Relaxed structures from a DFT study of SiH3Cl adsorbed on bare Ru(0001)

They can include metastable forms and reference structures, such as a clean host or a free molecule. Learned potentials proposed many of the starting structures, and made any amorphous part.

A slab (ClH3Ru64Si), relaxed in r2SCAN+rVV10 with the first 32 atoms held:
69
Lattice="10.788 0 0 -5.394 9.3427 0 0 0 23" pbc="T T F"
Ru 0 1.557 5
Ru 2.697 1.557 5
Ru 5.394 1.557 5
Ru 8.091 1.557 5
Ru -1.349 3.893 5
Ru 1.349 3.893 5
Ru 4.045 3.893 5
Ru 6.743 3.893 5
Ru -2.697 6.229 5
Ru 0 6.229 5
Ru 2.697 6.229 5
Ru 5.394 6.229 5
Ru -4.045 8.564 5
Ru -1.349 8.564 5
Ru 1.349 8.564 5
Ru 4.045 8.564 5
Ru 1.349 0.779 7.126
Ru 4.045 0.779 7.126
Ru 6.743 0.779 7.126
Ru 9.44 0.779 7.126
Ru 0 3.114 7.126
Ru 2.697 3.114 7.126
Ru 5.394 3.114 7.126
Ru 8.091 3.114 7.126
Ru -1.349 5.45 7.126
Ru 1.349 5.45 7.126
Ru 4.045 5.45 7.126
Ru 6.743 5.45 7.126
Ru -2.697 7.786 7.126
Ru 0 7.786 7.126
Ru 2.697 7.786 7.126
Ru 5.394 7.786 7.126
Ru 0.007 1.543 9.217
Ru 2.701 1.558 9.25
Ru 5.403 1.556 9.24
Ru 8.104 1.555 9.249
Ru -1.347 3.889 9.245
Ru 1.364 3.89 9.241
Ru 0.008 6.218 9.239
Ru 5.403 6.215 9.249
Ru -4.043 8.559 9.241
Ru -1.345 8.564 9.243
Ru 1.36 8.564 9.244
Ru 4.054 8.559 9.237
Ru 4.06 3.89 9.257
Ru 6.744 3.893 9.256
Ru -2.686 6.22 9.252
Ru 2.7 6.222 9.251
Ru 4.073 0.78 11.308
Ru 6.725 0.782 11.31
Ru 2.732 3.136 11.295
Ru 5.398 3.107 11.291
Ru 8.067 3.135 11.295
Ru -1.36 5.471 11.289
Ru 1.366 5.473 11.291
Ru 4.048 5.453 11.291
Ru 6.75 5.455 11.292
Ru -2.69 7.769 11.304
Ru 0.003 7.778 11.286
Ru 2.696 7.769 11.306
Ru 5.396 7.754 11.29
Ru 1.406 0.75 11.381
Ru 9.388 0.743 11.385
Ru 0.008 3.207 11.38
H 2.67 0.023 12.425
H 8.115 0.022 12.43
Si 0.003 1.589 13.049
H 0.005 3.546 12.998
Cl 0 1.565 15.088

A slab (ClH3Ru64Si), relaxed in r2SCAN+rVV10 with the first 32 atoms held:
69
Lattice="10.788 0 0 -5.394 9.3427 0 0 0 23" pbc="T T F"
Ru 0 1.557 5
Ru 2.697 1.557 5
Ru 5.394 1.557 5
Ru 8.091 1.557 5
Ru -1.349 3.893 5
Ru 1.349 3.893 5
Ru 4.045 3.893 5
Ru 6.743 3.893 5
Ru -2.697 6.229 5
Ru 0 6.229 5
Ru 2.697 6.229 5
Ru 5.394 6.229 5
Ru -4.045 8.564 5
Ru -1.349 8.564 5
Ru 1.349 8.564 5
Ru 4.045 8.564 5
Ru 1.349 0.779 7.126
Ru 4.045 0.779 7.126
Ru 6.743 0.779 7.126
Ru 9.44 0.779 7.126
Ru 0 3.114 7.126
Ru 2.697 3.114 7.126
Ru 5.394 3.114 7.126
Ru 8.091 3.114 7.126
Ru -1.349 5.45 7.126
Ru 1.349 5.45 7.126
Ru 4.045 5.45 7.126
Ru 6.743 5.45 7.126
Ru -2.697 7.786 7.126
Ru 0 7.786 7.126
Ru 2.697 7.786 7.126
Ru 5.394 7.786 7.126
Ru 8.099 1.548 9.23
Ru 0.009 1.555 9.249
Ru 2.703 1.554 9.243
Ru -1.335 3.888 9.244
Ru 1.362 3.894 9.249
Ru 6.738 3.898 9.226
Ru -2.684 6.217 9.246
Ru 0.006 6.223 9.249
Ru 5.407 6.22 9.247
Ru 4.056 8.546 9.216
Ru -1.337 8.564 9.244
Ru 5.413 1.555 9.256
Ru 4.05 3.883 9.26
Ru 2.7 6.223 9.255
Ru -4.041 8.569 9.25
Ru 1.364 8.567 9.25
Ru 6.725 0.748 11.314
Ru 1.394 0.757 11.306
Ru 4.051 0.782 11.293
Ru 0.034 3.139 11.338
Ru 2.72 3.114 11.288
Ru 5.377 3.115 11.292
Ru 4.047 5.447 11.292
Ru -1.343 5.487 11.286
Ru 1.366 5.476 11.29
Ru 6.731 5.476 11.286
Ru -2.684 7.782 11.291
Ru 0.01 7.795 11.289
Ru 2.688 7.779 11.293
Ru 5.41 7.767 11.3
Ru 9.429 0.754 11.373
Ru 8.056 3.165 11.372
H 5.319 9.334 12.388
H 7.928 3.505 13.019
Si 8.916 2.025 13.245
Cl -0.051 3.108 13.864
H 8.368 1.695 14.583

A slab (ClH3Ru64Si), relaxed in r2SCAN+rVV10 with the first 32 atoms held:
69
Lattice="10.788 0 0 -5.394 9.3427 0 0 0 23" pbc="T T F"
Ru 0 1.557 5
Ru 2.697 1.557 5
Ru 5.394 1.557 5
Ru 8.091 1.557 5
Ru -1.349 3.893 5
Ru 1.349 3.893 5
Ru 4.045 3.893 5
Ru 6.743 3.893 5
Ru -2.697 6.229 5
Ru 0 6.229 5
Ru 2.697 6.229 5
Ru 5.394 6.229 5
Ru -4.045 8.564 5
Ru -1.349 8.564 5
Ru 1.349 8.564 5
Ru 4.045 8.564 5
Ru 1.349 0.779 7.126
Ru 4.045 0.779 7.126
Ru 6.743 0.779 7.126
Ru 9.44 0.779 7.126
Ru 0 3.114 7.126
Ru 2.697 3.114 7.126
Ru 5.394 3.114 7.126
Ru 8.091 3.114 7.126
Ru -1.349 5.45 7.126
Ru 1.349 5.45 7.126
Ru 4.045 5.45 7.126
Ru 6.743 5.45 7.126
Ru -2.697 7.786 7.126
Ru 0 7.786 7.126
Ru 2.697 7.786 7.126
Ru 5.394 7.786 7.126
Ru 1.361 3.883 9.239
Ru 6.752 3.885 9.249
Ru -2.692 6.214 9.239
Ru 0.007 6.226 9.237
Ru 2.71 6.223 9.236
Ru 5.41 6.223 9.227
Ru -4.046 8.558 9.242
Ru -1.333 8.565 9.23
Ru 4.044 8.564 9.221
Ru 0.01 1.547 9.255
Ru 2.708 1.548 9.254
Ru 5.403 1.554 9.257
Ru 8.099 1.556 9.252
Ru -1.333 3.887 9.256
Ru 4.052 3.886 9.255
Ru 1.355 8.556 9.254
Ru 1.364 0.82 11.346
Ru 4.088 0.797 11.29
Ru 6.741 0.779 11.295
Ru 9.417 0.805 11.307
Ru -0.006 3.121 11.286
Ru 2.717 3.133 11.287
Ru 5.401 3.117 11.292
Ru 8.105 3.116 11.292
Ru -1.33 5.426 11.286
Ru 4.05 5.438 11.29
Ru 6.74 5.424 11.295
Ru 1.356 5.45 11.288
Ru 0.036 7.788 11.286
Ru 2.679 7.766 11.31
Ru -2.623 7.755 11.374
Ru 5.374 7.755 11.381
H 4.091 8.464 12.4
H -2.251 7.78 13.014
Si -4.04 7.97 13.237
Cl 1.398 0.743 13.862
H -4.046 7.346 14.583

A slab (ClH3Ru64Si), relaxed in r2SCAN+rVV10 with the first 32 atoms held:
69
Lattice="10.788 0 0 -5.394 9.3427 0 0 0 23" pbc="T T F"
Ru 0 1.557 5
Ru 2.697 1.557 5
Ru 5.394 1.557 5
Ru 8.091 1.557 5
Ru -1.349 3.893 5
Ru 1.349 3.893 5
Ru 4.045 3.893 5
Ru 6.743 3.893 5
Ru -2.697 6.229 5
Ru 0 6.229 5
Ru 2.697 6.229 5
Ru 5.394 6.229 5
Ru -4.045 8.564 5
Ru -1.349 8.564 5
Ru 1.349 8.564 5
Ru 4.045 8.564 5
Ru 1.349 0.779 7.126
Ru 4.045 0.779 7.126
Ru 6.743 0.779 7.126
Ru 9.44 0.779 7.126
Ru 0 3.114 7.126
Ru 2.697 3.114 7.126
Ru 5.394 3.114 7.126
Ru 8.091 3.114 7.126
Ru -1.349 5.45 7.126
Ru 1.349 5.45 7.126
Ru 4.045 5.45 7.126
Ru 6.743 5.45 7.126
Ru -2.697 7.786 7.126
Ru 0 7.786 7.126
Ru 2.697 7.786 7.126
Ru 5.394 7.786 7.126
Ru 0.014 1.55 9.241
Ru 2.714 1.559 9.224
Ru 8.092 1.556 9.228
Ru 0.007 6.219 9.239
Ru 5.401 6.221 9.249
Ru -4.044 8.559 9.228
Ru -1.344 8.559 9.237
Ru 1.359 8.561 9.236
Ru 4.057 8.55 9.238
Ru 5.405 1.549 9.254
Ru -1.341 3.883 9.256
Ru 1.355 3.885 9.253
Ru 4.055 3.893 9.25
Ru 6.752 3.89 9.259
Ru -2.687 6.221 9.255
Ru 2.698 6.224 9.257
Ru 4.072 0.76 11.309
Ru 6.716 0.781 11.287
Ru 2.729 3.146 11.308
Ru 5.407 3.115 11.295
Ru 8.059 3.13 11.29
Ru -0.002 3.155 11.345
Ru -1.359 5.468 11.287
Ru 1.362 5.458 11.286
Ru 4.044 5.451 11.292
Ru 6.747 5.454 11.293
Ru -2.692 7.774 11.288
Ru -0.002 7.788 11.287
Ru 2.683 7.761 11.288
Ru 5.405 7.76 11.296
Ru 9.374 0.744 11.378
Ru 1.375 0.752 11.378
H 2.664 1.457 12.396
H 9 0.788 13.017
Si 0.003 0.966 13.237
Cl -0.046 3.081 13.862
H 0.02 0.338 14.582

A slab (ClH3Ru64Si), relaxed in rev-vdW-DF2 with the first 32 atoms held:
69
Lattice="10.8452 0 0 -5.4226 9.3922 0 0 0 23.1219" pbc="T T F"
Ru 0 1.565 5.027
Ru 2.711 1.565 5.027
Ru 5.423 1.565 5.027
Ru 8.134 1.565 5.027
Ru -1.356 3.914 5.027
Ru 1.356 3.914 5.027
Ru 4.066 3.914 5.027
Ru 6.779 3.914 5.027
Ru -2.711 6.262 5.027
Ru 0 6.262 5.027
Ru 2.711 6.262 5.027
Ru 5.423 6.262 5.027
Ru -4.066 8.609 5.027
Ru -1.356 8.609 5.027
Ru 1.356 8.609 5.027
Ru 4.066 8.609 5.027
Ru 1.356 0.783 7.164
Ru 4.066 0.783 7.164
Ru 6.779 0.783 7.164
Ru 9.49 0.783 7.164
Ru 0 3.131 7.164
Ru 2.711 3.131 7.164
Ru 5.423 3.131 7.164
Ru 8.134 3.131 7.164
Ru -1.356 5.479 7.164
Ru 1.356 5.479 7.164
Ru 4.066 5.479 7.164
Ru 6.779 5.479 7.164
Ru -2.711 7.827 7.164
Ru 0 7.827 7.164
Ru 2.711 7.827 7.164
Ru 5.423 7.827 7.164
Ru 0.006 1.563 9.282
Ru 2.719 1.567 9.294
Ru 5.43 1.565 9.286
Ru 8.14 1.565 9.293
Ru -1.353 3.908 9.292
Ru 1.366 3.911 9.289
Ru 4.081 3.913 9.302
Ru 6.777 3.914 9.3
Ru 5.431 6.25 9.302
Ru -2.707 6.256 9.286
Ru 0.007 6.254 9.292
Ru 2.719 6.258 9.287
Ru -4.065 8.602 9.294
Ru -1.354 8.609 9.289
Ru 1.366 8.608 9.292
Ru 4.075 8.603 9.289
Ru 0.001 7.827 11.348
Ru 9.441 0.746 11.432
Ru 1.41 0.752 11.429
Ru 4.095 0.783 11.366
Ru 6.758 0.785 11.368
Ru 2.743 3.147 11.355
Ru 5.426 3.123 11.351
Ru 8.109 3.145 11.356
Ru 0.008 3.193 11.43
Ru -1.367 5.495 11.367
Ru 1.373 5.496 11.366
Ru 4.068 5.479 11.35
Ru 6.786 5.48 11.352
Ru -2.697 7.803 11.366
Ru 2.706 7.804 11.367
Ru 5.425 7.792 11.354
H 2.692 0.012 12.481
H 8.15 0.012 12.485
H -0.002 4.678 12.486
Si 0.003 1.565 13.125
Cl 0.005 1.583 15.18

A slab (ClH3Ru64Si), relaxed in vdW-DF2 with the first 32 atoms held:
69
Lattice="11.1785 0 0 -5.5893 9.6809 0 0 0 23.8326" pbc="T T F"
Ru 0 1.613 5.181
Ru 2.795 1.613 5.181
Ru 5.589 1.613 5.181
Ru 8.384 1.613 5.181
Ru -1.398 4.034 5.181
Ru 1.398 4.034 5.181
Ru 4.191 4.034 5.181
Ru 6.987 4.034 5.181
Ru -2.795 6.455 5.181
Ru 0 6.455 5.181
Ru 2.795 6.455 5.181
Ru 5.589 6.455 5.181
Ru -4.191 8.874 5.181
Ru -1.398 8.874 5.181
Ru 1.398 8.874 5.181
Ru 4.191 8.874 5.181
Ru 1.398 0.807 7.384
Ru 4.191 0.807 7.384
Ru 6.987 0.807 7.384
Ru 9.782 0.807 7.384
Ru 0 3.227 7.384
Ru 2.795 3.227 7.384
Ru 5.589 3.227 7.384
Ru 8.384 3.227 7.384
Ru -1.398 5.647 7.384
Ru 1.398 5.647 7.384
Ru 4.191 5.647 7.384
Ru 6.987 5.647 7.384
Ru -2.795 8.068 7.384
Ru 0 8.068 7.384
Ru 2.795 8.068 7.384
Ru 5.589 8.068 7.384
Ru 0.006 1.6 9.553
Ru 2.797 1.613 9.584
Ru 5.597 1.614 9.571
Ru 8.396 1.611 9.582
Ru -1.395 4.031 9.58
Ru 1.409 4.031 9.578
Ru 4.204 4.032 9.587
Ru 6.986 4.035 9.586
Ru -2.784 6.445 9.583
Ru 0.006 6.445 9.571
Ru 2.797 6.447 9.583
Ru 5.597 6.443 9.58
Ru -4.191 8.871 9.575
Ru -1.394 8.875 9.576
Ru 1.406 8.875 9.578
Ru 4.2 8.871 9.571
Ru 4.225 0.812 11.717
Ru 6.963 0.816 11.72
Ru 5.593 3.214 11.695
Ru 2.836 3.255 11.699
Ru 8.352 3.254 11.697
Ru -1.407 5.671 11.694
Ru 1.413 5.672 11.696
Ru 4.191 5.654 11.695
Ru 6.995 5.655 11.696
Ru -2.79 8.045 11.712
Ru 2.796 8.044 11.713
Ru 5.59 8.027 11.695
Ru 0.001 8.056 11.692
Ru 1.457 0.777 11.805
Ru 9.728 0.771 11.809
Ru 0.005 3.317 11.797
H 2.787 0.015 12.823
H 8.386 0.017 12.827
Si 0.004 1.623 13.504
H 0 3.48 13.492
Cl 0.001 1.536 15.591

A slab (ClH3Ru64Si), relaxed in RPBE with the first 32 atoms held:
69
Lattice="10.939 0 0 -5.4695 9.4735 0 0 0 23.322" pbc="T T F"
Ru 0 1.579 5.07
Ru 2.735 1.579 5.07
Ru 5.47 1.579 5.07
Ru 8.204 1.579 5.07
Ru -1.368 3.947 5.07
Ru 1.368 3.947 5.07
Ru 4.102 3.947 5.07
Ru 6.837 3.947 5.07
Ru -2.735 6.316 5.07
Ru 0 6.316 5.07
Ru 2.735 6.316 5.07
Ru 5.469 6.316 5.07
Ru -4.102 8.684 5.07
Ru -1.368 8.684 5.07
Ru 1.368 8.684 5.07
Ru 4.102 8.684 5.07
Ru 1.368 0.79 7.226
Ru 4.102 0.79 7.226
Ru 6.837 0.79 7.226
Ru 9.572 0.79 7.226
Ru 0 3.158 7.226
Ru 2.735 3.158 7.226
Ru 5.469 3.158 7.226
Ru 8.204 3.158 7.226
Ru -1.368 5.526 7.226
Ru 1.368 5.526 7.226
Ru 4.102 5.526 7.226
Ru 6.837 5.526 7.226
Ru -2.735 7.895 7.226
Ru 0 7.895 7.226
Ru 2.735 7.895 7.226
Ru 5.47 7.895 7.226
Ru 0.007 1.565 9.344
Ru 2.738 1.58 9.379
Ru 5.478 1.579 9.367
Ru 8.216 1.577 9.377
Ru -1.367 3.944 9.374
Ru 1.382 3.945 9.371
Ru 4.115 3.945 9.385
Ru 6.838 3.947 9.384
Ru -2.724 6.307 9.38
Ru 0.007 6.306 9.367
Ru 2.737 6.309 9.379
Ru 5.478 6.304 9.378
Ru -4.101 8.68 9.37
Ru -1.364 8.685 9.371
Ru 1.378 8.684 9.372
Ru 4.111 8.679 9.367
Ru 5.473 3.151 11.445
Ru -1.379 5.548 11.444
Ru 1.384 5.55 11.446
Ru 4.104 5.529 11.445
Ru 6.844 5.531 11.446
Ru 0.003 7.886 11.441
Ru 5.471 7.861 11.446
Ru 1.425 0.761 11.541
Ru 4.128 0.79 11.463
Ru 6.82 0.792 11.465
Ru 9.52 0.754 11.545
Ru 2.771 3.181 11.45
Ru 8.178 3.179 11.45
Ru 0.007 3.25 11.539
Ru -2.727 7.879 11.458
Ru 2.733 7.879 11.459
H 2.714 0.019 12.574
H 8.222 0.019 12.579
Si 0.003 1.611 13.23
H 0.002 3.575 13.172
Cl 0.004 1.598 15.303
